Relaxed structures from a DFT study of these cases:
- a Ge dangling bond (backed by two Ge and one O) with added H near the interface of Al2O3 on Ge(001)
- a Ge dangling bond (backed by two Ge and one O) near the interface of Al2O3 on Ge(001)

They can include metastable forms and reference structures, such as a clean host or a free molecule. Learned potentials proposed many of the starting structures, and made any amorphous part.

A periodic cell (Al52Ge96H5O90, charge -1), relaxed in r2SCAN:
243
Lattice="11.3521 0 0 0 11.3521 0 0.9681 0.4424 29.8057" pbc="T T T"
O 8.518 8.743 0.066
Ge 5.011 10.581 0.401
Ge 2.057 1.953 0.501
Ge 4.396 4.23 0.47
Ge 7.47 1.427 0.674
Ge 10.588 4.883 0.72
Ge 1.069 6.545 0.803
Ge 7.453 7.445 0.825
Ge 9.873 9.708 0.867
Ge 3.349 0.321 1.88
Ge 5.968 2.935 1.911
Ge 0.29 3.024 1.886
Ge 3.076 5.743 1.935
Ge 5.814 8.805 1.95
Ge 8.84 5.852 2.091
Ge 0.231 8.472 2.069
Ge 8.766 0.068 2.169
Ge 1.748 10.125 3.212
Ge 4.46 7.261 3.316
Ge 10.278 1.557 3.367
Ge 1.759 4.295 3.426
Ge 7.332 4.412 3.364
Ge 4.626 1.596 3.493
Ge 7.317 10.008 3.511
Ge 10.176 7.228 3.614
Ge 0.348 0.138 4.763
Ge 8.798 2.973 4.769
Ge 0.307 5.718 4.83
Ge 5.924 5.862 4.769
Ge 3.073 8.678 4.751
Ge 5.975 0.131 4.899
Ge 3.152 2.953 4.889
Ge 8.739 8.651 4.943
Ge 4.562 4.43 6.243
Ge 10.209 4.361 6.247
Ge 1.686 7.2 6.19
Ge 4.51 10.049 6.23
Ge 10.216 10.103 6.215
Ge 1.717 1.531 6.266
Ge 7.415 1.572 6.261
Ge 7.333 7.206 6.301
Ge 3.164 0.148 7.647
Ge 3.116 5.82 7.647
Ge 11.551 8.563 7.555
Ge 8.822 0.148 7.677
Ge 0.266 2.952 7.67
Ge 6.012 3.03 7.658
Ge 8.807 5.796 7.675
Ge 5.919 8.652 7.683
H 1.151 9.463 8.366
Ge 4.59 1.589 9.055
Ge 10.193 1.577 9.11
Ge 1.698 4.389 9.086
Ge 7.421 4.405 9.102
Ge 4.523 7.216 9.085
Ge 10.199 7.218 9.109
Ge 7.37 10.075 9.093
Ge 2.397 10.765 9.805
Ge 5.975 0.161 10.534
Ge 11.599 0.191 10.517
Ge 3.083 2.914 10.502
Ge 8.783 2.969 10.531
Ge 5.977 5.822 10.454
Ge 11.639 5.806 10.534
Ge 3.12 8.587 10.524
Ge 8.774 8.644 10.527
Ge 4.543 4.388 11.806
Ge 4.535 10.03 11.897
Ge 10.209 10.117 11.892
Ge 1.632 1.551 12.03
Ge 7.421 1.55 12.006
Ge 10.251 4.335 11.956
Ge 7.345 7.207 11.961
Ge 1.691 7.253 11.98
Ge 5.92 3.039 13.296
Ge 3.168 5.768 13.263
Ge 8.82 5.765 13.309
Ge 5.914 8.661 13.342
Ge 11.618 8.767 13.346
Ge 3.129 11.428 13.35
Ge 8.934 11.51 13.43
Ge 11.543 2.905 13.508
Ge 7.369 10.09 14.649
Ge 4.63 1.483 14.706
Ge 1.801 4.334 14.675
Ge 10.182 7.3 14.668
Ge 7.442 4.315 14.766
Ge 4.476 7.2 14.758
Ge 1.645 10.163 14.905
Ge 10.114 1.628 15.161
Ge 11.763 5.903 15.835
Ge 6.426 0.501 15.984
Ge 6.255 6.05 15.987
Ge 8.573 8.566 16.041
Ge 3.1 2.783 16.1
Ge 2.781 8.371 16.148
Ge 7.938 2.461 16.363
Ge 0.562 0.43 16.568
O 7.461 7.233 16.688
O 1.481 7.092 16.839
H 11.034 5.223 17.01
O 1.767 1.895 17.101
O 6.372 3.134 17.385
O 9.136 9.458 17.409
H 5.898 11.529 17.37
O 3.581 9.131 17.474
O 3.578 3.536 17.651
O 5.775 5.84 17.724
O 8.703 2.322 18.062
O 11.713 10.983 18.09
O 6.488 9.154 18.203
Al 5.245 4.216 18.391
Al 6.607 7.34 18.531
Al 1.845 3.134 18.565
Al 0.991 6.76 18.589
Al 4.791 9.175 18.683
O 1.683 5.087 18.814
Al 7.048 2.413 18.977
O 11.412 3.053 18.981
Al 8.348 9.361 18.996
O 5.767 1.291 19.248
O 1.272 8.314 19.23
O 10.749 6.204 19.336
O 8.135 7.567 19.404
Al 11.695 9.77 19.389
Al 9.865 2.217 19.528
O 5.061 7.674 19.57
O 6.618 3.955 19.737
O 4.365 4.764 19.828
O 10.061 9.161 19.86
O 4.46 10.39 19.927
Al 11.203 4.574 20.029
O 7.705 10.653 20.05
O 2.489 3.001 20.225
Al 6.022 11.292 20.222
O 8.107 1.88 20.348
Al 2.707 4.916 20.331
Al 9.784 7.428 20.332
O 10.263 0.693 20.553
O 9.768 3.735 20.68
O 1.358 10.696 20.699
Al 5.622 4.419 21.133
O 2.96 6.562 21.088
Al 3.096 10.47 21.083
O 1.059 4.957 21.287
Al 4.527 7.488 21.256
Al 8.55 11.662 21.347
Al 8.403 3.117 21.6
Al 11.618 0.437 21.651
O 5.652 6.118 21.7
O 11.168 7.371 21.728
O 8.776 6.961 21.821
Al 2.724 2.383 21.871
Al 1.398 6.607 21.925
O 3.447 0.645 22.018
O 3.512 8.983 21.999
O 6.263 11.512 22
O 4.571 3.289 22.063
O 6.247 8.507 22.11
O 0.965 1.89 22.326
O 7.264 4.207 22.345
Al 7.072 6.97 22.279
O 8.813 1.668 22.575
O 8.502 10.333 22.677
Al 4.904 0.593 23.065
Al 10.036 7.093 23.057
Al 6.761 9.865 23.108
O 11.266 10.885 23.156
O 2.577 3.243 23.497
O 1.722 6.696 23.59
Al 4.298 3.452 23.811
Al 3.849 9.058 23.754
O 5.106 10.368 23.87
O 7.393 6.433 23.953
Al 9.756 10.243 23.975
Al 0.898 2.684 24.051
Al 7.112 4.577 24.102
O 10.381 5.775 24.231
O 9.998 8.446 24.179
O 4.828 1.821 24.316
Al 8.861 1.827 24.287
O 10.291 2.885 24.434
O 4.437 7.589 24.378
O 5.305 4.764 24.524
O 7.369 2.753 24.581
O 2.581 10.007 24.632
Al 1.043 10.907 24.559
Al 12.129 5.913 24.722
O 7.14 9.113 24.835
O 9.021 11.561 25.001
O 1.316 1.225 25.057
O 0.875 4.229 25.18
Al 9.932 4.392 25.394
Al 4.903 6.335 25.431
Al 7.646 7.461 25.371
O 11.21 10.06 25.582
O 8.154 4.706 25.678
Al 10.717 8.247 25.94
Al 5.171 1.461 26.058
O 12.015 6.968 26.14
O 6.575 11.723 26.186
Al 7.299 3.235 26.337
Al 6.421 9.964 26.273
O 9.046 7.628 26.412
Al 3.242 10.132 26.357
O 3.721 0.564 26.453
O 6.341 6.875 26.463
O 2.764 3.083 26.653
O 3.769 5.868 26.708
Al 8.39 11.67 26.743
Al 2.125 1.428 26.771
O 5.649 2.974 26.822
O 8.505 2.14 26.925
O 4.877 9.585 26.948
Al 0.913 3.827 26.957
O 10.451 4.047 27.048
O 2.757 8.493 26.95
O 1.692 10.955 27.221
Al 2.142 6.821 27.264
O 7.915 9.95 27.326
Al 11.263 10.563 27.438
O 11.935 2.157 27.493
Al 3.47 4.336 27.604
O 9.982 11.734 27.581
O 10.715 8.896 27.655
Al 10.138 2.269 27.771
O 1.779 5.076 27.86
Al 8.984 8.656 27.953
Al 6.398 6.81 28.271
Al 3.881 8.599 28.424
H 5.535 10.55 28.849
O 6.241 5.171 28.856
O 8.001 7.443 28.893
O 2.619 1.345 28.963
O 2.543 7.32 28.962
Al 2.136 11.025 28.991
H 10.974 5.07 29.149
O 5.248 7.775 29.057
O 3.958 3.763 29.347
O 11.772 10.785 29.299
O 9.609 2.604 29.431
O 3.301 9.906 29.445
O 7.317 0.752 29.64

A periodic cell (Al52Ge96H5O90, charge +1), relaxed in r2SCAN:
243
Lattice="11.3521 0 0 0 11.3521 0 0.9681 0.4424 29.8057" pbc="T T T"
O 8.524 8.756 0.083
Ge 5.022 10.578 0.395
Ge 2.069 1.963 0.51
Ge 4.404 4.236 0.467
Ge 7.487 1.431 0.669
Ge 10.595 4.882 0.703
Ge 1.075 6.546 0.792
Ge 7.465 7.449 0.819
Ge 9.887 9.713 0.859
Ge 3.365 0.326 1.873
Ge 5.985 2.945 1.899
Ge 0.305 3.046 1.896
Ge 3.088 5.761 1.923
Ge 5.832 8.807 1.954
Ge 8.856 5.859 2.084
Ge 0.24 8.472 2.06
Ge 8.794 0.076 2.162
Ge 1.762 10.128 3.188
Ge 4.473 7.266 3.315
Ge 10.293 1.569 3.368
Ge 1.768 4.334 3.43
Ge 7.347 4.419 3.354
Ge 4.648 1.604 3.477
Ge 7.359 10.007 3.499
Ge 10.191 7.232 3.613
Ge 0.366 0.13 4.748
Ge 3.076 8.692 4.738
Ge 8.813 2.988 4.766
Ge 5.941 5.868 4.763
Ge 6.03 0.151 4.861
Ge 3.179 2.981 4.862
Ge 0.321 5.75 4.857
Ge 8.77 8.651 4.956
Ge 1.705 1.581 6.223
Ge 4.568 4.445 6.241
Ge 10.222 4.367 6.249
Ge 1.714 7.239 6.225
Ge 4.586 10.036 6.169
Ge 10.242 10.122 6.234
Ge 7.435 1.579 6.261
Ge 7.343 7.209 6.299
Ge 3.39 0.353 7.461
Ge 6.013 3.032 7.648
Ge 11.565 8.59 7.621
Ge 8.837 0.16 7.686
Ge 0.278 2.966 7.682
Ge 3.132 5.832 7.662
Ge 8.799 5.781 7.667
Ge 5.94 8.66 7.689
H 2.517 10.717 8.448
Ge 4.634 1.624 9.133
Ge 10.227 1.567 9.118
Ge 1.704 4.404 9.087
Ge 7.418 4.391 9.11
Ge 4.529 7.238 9.092
Ge 10.18 7.197 9.123
Ge 7.39 10.077 9.089
Ge 1.446 9.811 9.317
Ge 3.082 2.946 10.514
Ge 8.8 2.961 10.543
Ge 5.981 5.827 10.468
Ge 11.641 5.8 10.547
Ge 8.768 8.64 10.535
Ge 6.018 11.507 10.546
Ge 11.61 0.165 10.565
Ge 3.108 8.571 10.575
Ge 4.557 4.391 11.827
Ge 4.501 10.089 11.88
Ge 10.187 10.095 11.927
Ge 1.698 1.519 12.022
Ge 7.434 1.557 12.029
Ge 10.244 4.338 11.96
Ge 1.678 7.222 12.026
Ge 7.338 7.21 11.964
Ge 5.929 3.037 13.312
Ge 3.171 5.746 13.289
Ge 8.819 5.776 13.331
Ge 5.856 8.667 13.308
Ge 11.612 8.755 13.372
Ge 3.136 11.425 13.413
Ge 11.546 2.857 13.465
Ge 8.924 11.507 13.452
Ge 7.328 10.082 14.629
Ge 4.649 1.49 14.735
Ge 1.79 4.293 14.662
Ge 10.181 7.296 14.699
Ge 7.441 4.322 14.779
Ge 4.463 7.206 14.763
Ge 1.626 10.149 14.931
Ge 10.116 1.63 15.166
Ge 11.753 5.868 15.845
Ge 6.433 0.485 16.007
Ge 6.253 6.058 15.993
Ge 8.548 8.57 16.039
Ge 3.103 2.779 16.114
Ge 2.76 8.352 16.163
Ge 7.904 2.479 16.389
Ge 0.558 0.442 16.578
O 7.469 7.224 16.675
O 1.484 7.05 16.829
H 11.025 5.178 17.011
O 1.765 1.898 17.095
O 6.365 3.136 17.373
O 9.097 9.503 17.379
H 5.918 11.561 17.411
O 3.577 9.128 17.459
O 3.578 3.543 17.647
O 5.764 5.848 17.717
O 8.693 2.324 18.058
O 11.701 10.992 18.086
O 6.468 9.146 18.183
Al 5.237 4.224 18.401
Al 1.831 3.144 18.58
Al 0.989 6.752 18.602
Al 6.589 7.345 18.554
Al 4.776 9.173 18.686
O 1.683 5.082 18.81
Al 7.041 2.408 18.989
O 11.4 3.055 18.979
Al 8.347 9.366 18.991
O 5.772 1.266 19.21
O 1.272 8.325 19.188
O 10.746 6.202 19.332
O 8.133 7.572 19.389
Al 11.694 9.773 19.39
Al 9.859 2.214 19.541
O 5.05 7.675 19.574
O 6.596 3.951 19.725
O 4.356 4.773 19.829
O 10.057 9.156 19.833
O 4.447 10.392 19.921
Al 11.189 4.573 20.04
O 7.697 10.649 20.044
O 2.485 3.002 20.226
Al 6.013 11.286 20.221
Al 2.701 4.919 20.34
Al 9.779 7.428 20.331
O 8.097 1.884 20.352
O 10.252 0.688 20.55
O 9.759 3.731 20.685
O 1.35 10.695 20.695
Al 5.617 4.42 21.139
O 2.949 6.571 21.084
Al 3.088 10.473 21.087
O 1.052 4.962 21.286
Al 4.519 7.492 21.267
Al 8.534 11.656 21.353
Al 8.402 3.112 21.616
Al 11.607 0.437 21.652
O 5.648 6.12 21.698
O 11.162 7.377 21.72
O 8.769 6.966 21.816
Al 2.716 2.382 21.873
Al 1.391 6.612 21.93
O 3.442 0.647 22.018
O 3.507 8.986 21.999
O 6.259 11.522 21.992
O 4.561 3.29 22.061
O 6.238 8.508 22.109
O 0.955 1.892 22.32
O 7.253 4.202 22.343
Al 7.066 6.973 22.284
O 8.811 1.662 22.578
O 8.492 10.33 22.678
Al 4.902 0.599 23.065
Al 10.032 7.096 23.056
Al 6.755 9.861 23.114
O 11.259 10.881 23.152
O 2.568 3.246 23.495
O 1.717 6.704 23.592
Al 4.289 3.457 23.81
Al 3.847 9.062 23.753
O 5.106 10.374 23.871
Al 0.888 2.688 24.046
O 7.389 6.433 23.954
Al 9.748 10.242 23.975
Al 7.109 4.576 24.104
O 10.379 5.779 24.232
O 9.995 8.448 24.18
O 4.825 1.828 24.316
Al 8.86 1.826 24.29
O 10.287 2.888 24.436
O 4.439 7.596 24.379
O 5.302 4.766 24.523
Al 1.04 10.902 24.55
O 7.369 2.753 24.588
O 2.581 10.009 24.633
Al 12.128 5.915 24.724
O 7.137 9.115 24.839
O 1.311 1.223 25.045
O 9.02 11.561 25.005
O 0.871 4.231 25.183
Al 9.932 4.397 25.398
Al 4.906 6.338 25.428
Al 7.647 7.462 25.371
O 11.215 10.059 25.585
O 8.153 4.709 25.682
Al 10.723 8.247 25.94
Al 5.169 1.471 26.057
O 12.02 6.967 26.146
O 6.573 11.731 26.192
Al 7.298 3.24 26.343
Al 6.419 9.972 26.273
O 9.048 7.63 26.412
Al 3.245 10.135 26.354
O 3.722 0.567 26.453
O 6.341 6.883 26.469
O 2.769 3.081 26.644
Al 2.12 1.428 26.737
O 3.778 5.87 26.711
Al 8.39 11.676 26.745
O 5.642 2.986 26.829
O 8.5 2.145 26.945
Al 0.92 3.829 26.958
O 2.765 8.496 26.956
O 4.881 9.596 26.971
O 10.456 4.048 27.055
O 1.697 10.96 27.223
Al 2.154 6.819 27.26
O 7.911 9.957 27.332
Al 11.265 10.566 27.429
O 11.944 2.156 27.489
Al 3.488 4.328 27.59
O 9.985 11.738 27.585
O 10.714 8.9 27.661
Al 10.146 2.27 27.766
O 1.794 5.071 27.869
Al 8.983 8.661 27.937
Al 6.399 6.821 28.271
Al 3.893 8.612 28.425
H 5.545 10.541 28.845
O 6.257 5.183 28.868
O 8.007 7.454 28.899
O 2.621 1.352 28.994
O 2.55 7.325 28.963
Al 2.145 11.031 28.985
H 10.969 5.051 29.141
O 5.252 7.779 29.079
O 11.781 10.789 29.3
O 9.635 2.604 29.441
O 3.97 3.765 29.362
O 3.305 9.912 29.462
O 7.326 0.753 29.658

A periodic cell (Al52Ge96H5O90, charge +1), relaxed in r2SCAN:
243
Lattice="11.3521 0 0 0 11.3521 0 0.9681 0.4424 29.8057" pbc="T T T"
O 8.511 8.752 0.085
Ge 5 10.581 0.402
Ge 2.053 1.955 0.506
Ge 4.39 4.235 0.471
Ge 7.475 1.429 0.677
Ge 10.579 4.882 0.711
Ge 1.063 6.546 0.803
Ge 7.448 7.448 0.822
Ge 9.871 9.71 0.865
Ge 3.344 0.327 1.888
Ge 5.969 2.945 1.915
Ge 0.283 3.031 1.89
Ge 3.071 5.752 1.947
Ge 5.808 8.804 1.957
Ge 8.838 5.858 2.092
Ge 0.232 8.478 2.074
Ge 8.778 0.072 2.179
Ge 1.751 10.129 3.208
Ge 4.451 7.271 3.327
Ge 10.28 1.563 3.379
Ge 1.752 4.298 3.425
Ge 7.331 4.42 3.363
Ge 4.633 1.604 3.488
Ge 7.329 10.004 3.499
Ge 10.176 7.231 3.611
Ge 0.359 0.143 4.779
Ge 8.795 2.989 4.783
Ge 0.315 5.728 4.838
Ge 5.92 5.87 4.781
Ge 3.067 8.704 4.776
Ge 5.996 0.134 4.882
Ge 3.157 2.967 4.892
Ge 8.748 8.652 4.957
Ge 10.204 4.382 6.244
Ge 1.653 7.238 6.206
Ge 4.52 10.101 6.221
Ge 10.205 10.131 6.231
Ge 1.711 1.569 6.272
Ge 7.402 1.58 6.255
Ge 4.542 4.452 6.254
Ge 7.318 7.222 6.304
Ge 11.526 8.614 7.623
Ge 3.17 0.206 7.661
Ge 8.819 0.181 7.694
Ge 0.259 2.978 7.679
Ge 5.97 3.01 7.663
Ge 8.789 5.798 7.674
Ge 3.112 5.868 7.676
Ge 5.902 8.675 7.696
H 2.985 8.743 7.841
Ge 2.033 9.707 8.739
Ge 10.275 1.528 9.118
Ge 4.574 1.582 9.112
Ge 7.437 4.348 9.086
Ge 1.714 4.4 9.08
Ge 4.556 7.219 9.127
Ge 10.178 7.22 9.12
Ge 7.384 10.071 9.083
Ge 0.429 11.404 10.389
Ge 6.004 0.157 10.538
Ge 8.834 2.94 10.54
Ge 3.102 2.952 10.528
Ge 6.027 5.79 10.472
Ge 11.655 5.819 10.53
Ge 3.15 8.592 10.606
Ge 8.785 8.664 10.551
Ge 4.58 4.393 11.83
Ge 10.287 10.143 11.832
Ge 1.681 1.479 11.945
Ge 10.265 4.345 11.933
Ge 4.524 10.093 11.907
Ge 7.442 1.552 12.003
Ge 7.356 7.211 11.951
Ge 1.685 7.252 12.005
Ge 5.94 3.026 13.33
Ge 3.188 5.766 13.28
Ge 8.845 5.784 13.329
Ge 5.883 8.664 13.33
Ge 11.569 2.862 13.438
Ge 11.602 8.77 13.363
Ge 3.133 11.45 13.412
Ge 8.975 11.523 13.413
Ge 1.817 4.291 14.643
Ge 7.394 10.08 14.598
Ge 10.205 7.294 14.702
Ge 4.661 1.475 14.751
Ge 7.468 4.328 14.76
Ge 4.477 7.21 14.762
Ge 1.638 10.143 14.907
Ge 10.162 1.635 15.101
Ge 11.779 5.862 15.837
Ge 6.454 0.448 15.997
Ge 6.274 6.056 16.005
Ge 8.572 8.568 16.048
Ge 3.117 2.782 16.119
Ge 2.765 8.351 16.178
Ge 7.853 2.483 16.416
Ge 0.581 0.443 16.586
O 7.472 7.237 16.677
O 1.504 7.043 16.836
H 11.052 5.166 17
O 1.77 1.903 17.099
O 6.356 3.132 17.377
O 9.098 9.506 17.393
H 5.964 11.493 17.401
O 3.572 9.137 17.473
O 3.581 3.548 17.656
O 5.779 5.844 17.726
O 8.686 2.312 18.057
O 11.695 11.006 18.093
O 6.464 9.144 18.196
Al 5.228 4.229 18.413
Al 1.829 3.146 18.587
Al 0.987 6.751 18.606
Al 6.586 7.347 18.57
Al 4.772 9.173 18.699
O 1.68 5.08 18.817
Al 7.035 2.4 19.005
O 11.397 3.053 18.982
Al 8.346 9.366 19.003
O 5.769 1.257 19.209
O 1.263 8.33 19.18
O 10.744 6.202 19.336
O 8.132 7.571 19.396
Al 11.687 9.778 19.397
Al 9.858 2.21 19.547
O 5.043 7.672 19.582
O 6.583 3.946 19.725
O 4.351 4.778 19.84
O 10.054 9.158 19.844
O 4.443 10.391 19.933
Al 11.187 4.573 20.044
O 7.694 10.65 20.052
O 2.483 3.002 20.232
Al 6.01 11.283 20.229
Al 9.779 7.428 20.339
O 8.096 1.885 20.36
Al 2.696 4.919 20.351
O 10.248 0.686 20.556
O 9.757 3.73 20.689
O 1.345 10.695 20.7
Al 5.614 4.419 21.149
O 2.942 6.572 21.091
Al 3.083 10.472 21.097
O 1.048 4.96 21.293
Al 4.515 7.492 21.279
Al 8.528 11.653 21.365
Al 8.406 3.109 21.629
Al 11.603 0.436 21.661
O 5.646 6.12 21.703
O 11.159 7.374 21.726
O 8.767 6.963 21.82
Al 2.711 2.381 21.881
Al 1.387 6.609 21.941
O 3.439 0.647 22.024
O 3.5 8.985 22.006
O 6.259 11.526 21.997
O 4.557 3.29 22.067
O 6.235 8.508 22.111
O 0.951 1.891 22.327
O 7.249 4.2 22.343
Al 7.064 6.973 22.289
O 8.811 1.658 22.587
O 8.488 10.326 22.686
Al 4.899 0.599 23.071
Al 10.027 7.093 23.063
Al 6.751 9.857 23.124
O 11.255 10.88 23.16
O 2.563 3.245 23.501
O 1.712 6.7 23.602
Al 4.284 3.454 23.819
Al 3.84 9.061 23.762
O 5.101 10.371 23.871
O 7.387 6.431 23.957
Al 9.746 10.239 23.985
Al 0.884 2.686 24.057
Al 7.103 4.575 24.107
O 10.374 5.775 24.236
O 9.99 8.444 24.185
O 4.819 1.825 24.322
Al 8.854 1.824 24.301
O 10.281 2.887 24.441
O 4.434 7.591 24.378
O 5.297 4.766 24.526
O 7.363 2.753 24.587
O 2.574 10.006 24.64
Al 1.034 10.902 24.561
Al 12.122 5.913 24.733
O 7.13 9.111 24.845
O 9.013 11.557 25.011
O 1.305 1.223 25.056
O 0.866 4.228 25.19
Al 9.925 4.395 25.404
Al 4.896 6.336 25.433
Al 7.64 7.458 25.377
O 11.204 10.058 25.589
O 8.146 4.708 25.685
Al 10.715 8.244 25.948
Al 5.161 1.466 26.064
O 12.011 6.965 26.153
O 6.566 11.727 26.196
Al 7.29 3.238 26.345
Al 6.412 9.967 26.28
O 9.041 7.627 26.417
Al 3.235 10.132 26.364
O 3.713 0.563 26.458
O 6.332 6.879 26.471
O 2.76 3.079 26.653
O 3.766 5.868 26.714
Al 8.382 11.671 26.75
Al 2.115 1.426 26.757
O 5.636 2.982 26.831
O 8.496 2.142 26.937
Al 0.911 3.827 26.966
O 2.754 8.493 26.965
O 4.871 9.59 26.969
O 10.447 4.046 27.06
O 1.686 10.955 27.228
Al 2.143 6.817 27.27
O 7.904 9.953 27.337
Al 11.255 10.564 27.438
O 11.933 2.154 27.498
Al 3.476 4.329 27.598
O 9.974 11.735 27.592
O 10.707 8.898 27.666
Al 10.136 2.269 27.771
O 1.783 5.07 27.875
Al 8.975 8.657 27.946
Al 6.389 6.818 28.275
Al 3.883 8.606 28.433
H 5.529 10.555 28.846
O 6.237 5.178 28.867
O 7.997 7.448 28.901
O 2.618 1.345 28.981
O 2.546 7.318 28.973
Al 2.134 11.025 28.992
H 10.956 5.062 29.144
O 5.247 7.78 29.08
O 11.769 10.788 29.307
O 9.614 2.604 29.442
O 3.958 3.762 29.365
O 3.296 9.907 29.466
O 7.311 0.752 29.669
